Relaxed structures from a DFT study of gaseous TeCl; name: tellurium monochloride

They can include metastable forms and fragments. An ion may have rearranged or come apart. Learned potentials proposed many of the starting structures.

The neutral form of TeCl (1 Cl and 1 Te atoms, doublet), relaxed in ωB97X-D3(BJ):
2
pbc="F F F"
Te 0.012 1.051 -0.47
Cl -0.012 -1.051 0.47

The cation of TeCl (1 Cl and 1 Te atoms, charge +1, triplet), relaxed in ωB97X-D3(BJ):
2
pbc="F F F"
Te 0.011 0.991 -0.488
Cl -0.011 -0.991 0.488

The anion of TeCl (1 Cl and 1 Te atoms, charge -1, singlet), relaxed in ωB97X-D3(BJ):
2
pbc="F F F"
Te 0.035 1.106 -0.495
Cl -0.035 -1.106 0.495
